Relaxed surfaces of Ni2AlTaO6 (R3)

Miller indices refer to the conventional cell with roughly a = 5.0 Å, c = 13.8 Å. A slab's termination, or an adsorbate's site, needn't be the most stable one. Unless it was free, the lattice is the bulk crystal's, which may come from another functional.

A (0001) slab (4 Al, 8 Ni, 24 O and 4 Ta atoms), relaxed in r2SCAN+U with the first 20 atoms held:
40
Lattice="5.0348 0 0 -2.5174 4.3602 0 0 0 32.7751" pbc="T T F"
Ni 2.517 1.453 12.05
O 0.721 1.586 13.032
O -1.505 2.943 13.032
O 0.784 4.192 13.032
Ta 0 0 13.857
Al 0 2.907 14.363
O -0.683 1.403 15.204
O 1.644 3.067 15.204
O -0.961 4.25 15.204
Ni 2.517 1.453 16.126
Ni 0 0 16.649
O 3.239 0.132 17.632
O 1.012 1.489 17.632
O 3.301 2.739 17.632
Ta 0 2.907 18.457
Al 2.517 1.453 18.963
O -0.874 1.614 19.804
O 1.557 2.797 19.804
O -0.683 4.31 19.804
Ni 0 0 20.725
Ni 0 2.907 7.92
O 3.507 0.057 8.406
O 0.814 1.295 8.406
O 3.232 3.008 8.406
Ta 2.517 1.453 9.314
Al 0 0 9.643
O 1.63 0.137 10.57
O 4.101 1.343 10.57
O 1.821 2.88 10.57
Ni 0 2.907 11.563
Ni 0 2.907 21.284
O 3.512 0.066 22.219
O 0.819 1.286 22.219
O 3.222 3.008 22.219
Ta 2.517 1.453 23.211
Al 0 0 23.448
O 1.596 0.108 24.371
O 4.143 1.328 24.371
O 1.813 2.924 24.371
Ni 0 2.907 24.874

A (10-14) slab (8 Al, 16 Ni, 48 O and 8 Ta atoms), relaxed in r2SCAN+U with the first 36 atoms held:
80
Lattice="5.0348 0 0 0 14.8264 0 0 0 25.5305" pbc="T T F"
O 3.239 2.364 10.806
O 3.239 9.777 10.806
O 1.644 5.969 10.89
O 1.644 13.382 10.89
Ta 2.517 4.119 11.143
Ta 2.517 11.532 11.143
Ni 2.517 0.393 11.168
Ni 2.517 7.806 11.168
Al 0 5.573 11.649
Al 0 12.986 11.649
Ni 0 1.858 11.659
Ni 0 9.271 11.659
O 0.784 3.739 11.894
O 4.352 7.274 11.922
O 0.784 11.152 11.894
O 4.352 14.687 11.922
O 3.53 4.719 12.67
O 3.53 12.132 12.67
O 1.557 1.047 12.861
O 1.557 8.461 12.861
O 0.721 5.783 13.512
O 0.721 13.197 13.512
O 4.161 1.975 13.595
O 4.161 9.388 13.595
Ta 0 0.125 13.849
Ta 0 7.539 13.849
Ni 0 3.812 13.873
Ni 0 11.226 13.873
Al 2.517 1.579 14.354
Ni 2.517 5.277 14.364
Al 2.517 8.992 14.354
Ni 2.517 12.69 14.364
O 1.834 3.28 14.627
O 3.301 7.159 14.6
O 1.834 10.693 14.627
O 3.301 14.572 14.6
O 1.564 1.628 7.493
O 1.564 9.041 7.493
O 4.252 2.594 8.229
O 0.634 6.329 8.164
O 4.252 10.007 8.229
O 0.634 13.742 8.164
Ta 0.203 0.792 8.431
Ta 0.203 8.205 8.431
Ni 0.052 4.363 8.573
Ni 0.052 11.777 8.573
Al 2.64 2.165 8.86
Al 2.64 9.579 8.86
O 3.328 0.356 9.035
Ni 2.437 5.984 9.026
O 3.328 7.769 9.035
Ni 2.437 13.398 9.026
O 1.902 3.902 9.155
O 1.902 11.315 9.155
O 1.018 1.254 10.038
O 1.018 8.667 10.038
O 4.065 5.07 10.14
O 4.065 12.483 10.14
O 1.026 0.65 15.386
O 4.034 4.541 15.445
O 1.026 8.063 15.386
O 4.034 11.955 15.445
O 3.274 1.753 16.177
O 3.274 9.166 16.177
O 1.53 5.345 16.504
Ni 2.562 7.191 16.478
O 1.53 12.759 16.504
Ni 2.562 14.604 16.478
Ta 2.488 3.514 16.685
Ta 2.488 10.927 16.685
Al 4.798 5.243 16.923
Al 4.798 12.656 16.922
Ni 4.999 1.227 17.028
Ni 5 8.641 17.028
O 4.267 6.864 17.315
O 4.267 14.278 17.315
O 1.064 2.711 17.519
O 1.064 10.124 17.519
O 3.743 4.152 17.902
O 3.743 11.566 17.902

A (10-17) slab (12 Al, 24 Ni, 72 O and 12 Ta atoms), relaxed in r2SCAN+U with the first 52 atoms held:
120
Lattice="5.0348 0 0 0 22.3307 0 0 0 28.1949" pbc="T T F"
O 1.012 10.498 11.764
O 3.53 21.663 11.764
Ta 0 2.354 12.224
O 1.834 5.603 12.215
Ta 2.517 13.519 12.224
O 4.352 16.768 12.215
O 0.721 0.569 12.323
O 3.239 11.734 12.323
Al 2.517 3.886 12.362
Al 0 15.052 12.362
O 4.074 6.982 12.839
O 1.557 18.147 12.839
O 3.301 2.167 13.045
O 0.784 13.332 13.045
Ni 2.517 9.91 13.151
Ni 0 21.075 13.151
Ni 2.517 0.285 13.273
O 1.644 8.06 13.326
Ni 0 11.45 13.273
O 4.161 19.225 13.326
O 1.012 3.305 13.56
O 3.53 14.471 13.56
Ta 2.517 6.327 14.021
O 4.352 9.576 14.012
Ta 0 17.492 14.021
O 1.834 20.741 14.012
O 3.239 4.542 14.119
O 0.721 15.707 14.119
Al 0 7.859 14.159
Al 2.517 19.025 14.159
O 1.557 10.955 14.635
O 4.074 22.12 14.635
O 0.784 6.14 14.841
O 3.301 17.305 14.841
Ni 2.517 2.718 14.947
Ni 0 13.883 14.947
O 1.644 0.868 15.122
Ni 0 4.258 15.069
O 4.161 12.033 15.122
Ni 2.517 15.423 15.069
O 3.53 7.278 15.356
O 1.012 18.444 15.356
O 4.352 2.384 15.808
Ta 0 10.3 15.817
O 1.834 13.549 15.808
Ta 2.517 21.465 15.817
O 0.721 8.515 15.915
O 3.239 19.68 15.915
Al 0 0.667 15.955
Al 2.517 11.832 15.955
O 1.557 3.762 16.431
O 4.074 14.928 16.431
O 1.516 17.257 7.538
O 4.164 18.327 7.966
Ni 0.005 20.002 8.165
O 1.83 19.815 8.636
Ta 0.158 16.701 8.652
O 0.587 14.817 8.811
Al 2.571 18.132 8.767
O 1.528 10.176 9.253
O 4.177 21.282 9.278
O 3.282 16.447 9.375
O 4.193 11.283 9.744
Ni 0.012 13.067 9.678
Ni 2.391 14.742 9.731
O 1.63 0.108 9.779
Ni 2.533 1.772 10.009
O 0.977 17.575 10.078
Ta 2.539 20.741 10.289
Ta 0.165 9.602 10.367
O 1.874 12.797 10.361
O 4.346 1.549 10.464
Al 2.585 11.032 10.486
O 3.239 18.889 10.529
O 0.603 7.722 10.596
Al 0.013 22.195 10.64
O 4.064 14.169 11.039
O 1.596 2.997 11.09
O 3.298 9.328 11.103
O 0.84 20.497 11.26
Ni 2.543 17.118 11.359
Ni 0.001 5.887 11.501
Ni 2.397 7.599 11.517
Ni 5.021 18.671 11.483
O 4.167 4.141 11.613
O 1.646 15.246 11.551
O 3.272 10.098 16.589
O 0.818 21.162 16.617
Ni 2.574 17.767 16.659
Ni 0.011 6.697 16.781
Ni 5.003 19.385 16.762
O 4.148 4.861 16.91
Ni 2.509 8.176 16.883
O 3.52 0.081 17.145
O 1.551 16.052 17.128
O 1.022 11.198 17.182
O 4.311 17.722 17.535
Ta 0.026 3.162 17.596
Al 4.825 16.025 17.63
O 0.727 1.357 17.687
O 1.811 6.416 17.735
O 3.258 12.464 17.709
Ta 2.51 14.302 17.768
Al 2.541 4.686 17.886
O 4.072 7.86 18.104
Ni 2.524 1.269 18.214
O 3.339 2.934 18.435
Ni 2.587 10.619 18.43
Ni 5.014 12.194 18.611
O 1.018 13.793 18.721
O 3.694 15.274 18.839
O 1.018 4.085 18.949
O 1.59 8.878 18.968
Al 4.863 8.911 19.34
O 4.295 10.557 19.334
O 3.41 5.408 19.444
Ta 2.594 7.178 19.608
Ni 0.101 5.275 20.144
O 3.879 8.086 20.598
O 1.229 6.616 20.716
